Trigonal LaScNi2Ga2 from first principles

LaScNi2Ga2 was built from LaScNi2Sn2 (P-3m1; itself a constructed crystal) by replacing Sn by Ga.

r2SCAN: meta-GGA DFT (our DFT code), gave the structure
HSE06: hybrid DFT (our DFT code), relaxed for itself

Computing times, on virtual CPUs of a shared AMD EPYC server
Method | k-points | One run
r2SCAN (our DFT code) | 10×10×5 | 44 s on 1 CPU
SCAN (VASP) | 10×10×5 | not given
HSE06 (our DFT code) | 8×8×4 | 55 s on 4 CPUs
HISS+SOC (our DFT code) | 8×8×4 | 3.7 min on 12 CPUs
One run is the wall time to compute the 6-atom cell from scratch, at fixed geometry with those k-points, plus any analysis of its bands, orbitals and charges, which differs between methods.

The properties listed below are for a state with no moment on Ni. The plasma energy is the unscreened one, from the bands' slopes on the Fermi surface, which was sampled on a fine grid of its own, and not on the k-mesh. It is not the plasmon's energy, which is shifted by transitions between bands. Among metals that have been measured, Drude fits to optical data mostly come within 10% of such values for simple and noble metals. They are up to about 40% lower for transition metals and their compounds, and lower still for strongly correlated ones. The mean over directions is a root mean square. The resistivity is only the part that phonons cause in a perfect, ordered crystal, by the Boltzmann equation with harmonic phonons and no thermal expansion. In tests, half of 74 compounds measured 1.1 to 2 times r2SCAN's value, or 1.2 to 2.1 times PBEsol's, in part from their defects. A quarter measured more, carbides often several times as much, and a few about a third less than was computed. With a mean free path under about 3 nm a real metal's resistivity begins to saturate. That is left out, and may be why PBEsol puts titanium's and vanadium's about 25% high. Vanadium's is 60% high in r2SCAN, which makes its coupling too strong. The mean over directions is the inverse of the mean conductivity, and is near a polycrystal's value. HSE06 tends to make a metal's bands too wide and its moments too large, so a GGA is often nearer to measurement.

{"space_group": "P-3m1 (No. 164)", "abc_angstrom": [4.275, 4.275, 6.968], "angles": [90, 90, 120], "sites": [["Sc", "1b", 0, 0, 0.5], ["Ni", "2d", 0.3333, 0.6667, 0.3134], ["Ga", "2d", 0.6667, 0.3333, 0.3049], ["La", "1a", 0, 0, 0]]}

Property | Method and value
Formation energy (eV/atom) | r2SCAN gives −0.635, HSE06 gives −0.641
Volume per atom (Å³) | r2SCAN gives 18.38, HSE06 gives 18.41
Resistivity from phonons at 300 K (mean over directions), in μΩ cm | r2SCAN gives 76.7
Drude plasma energy (mean over directions), in eV | r2SCAN gives 3.53

It has no band gap in r2SCAN. It has none in HSE06 or HISS+SOC either. PBEsol in our DFT code disagrees on the resistivity from phonons at 300 K (mean over directions), giving 56.2 μΩ cm.

At 0 K, r2SCAN finds no imaginary vibration in a supercell of 192 atoms.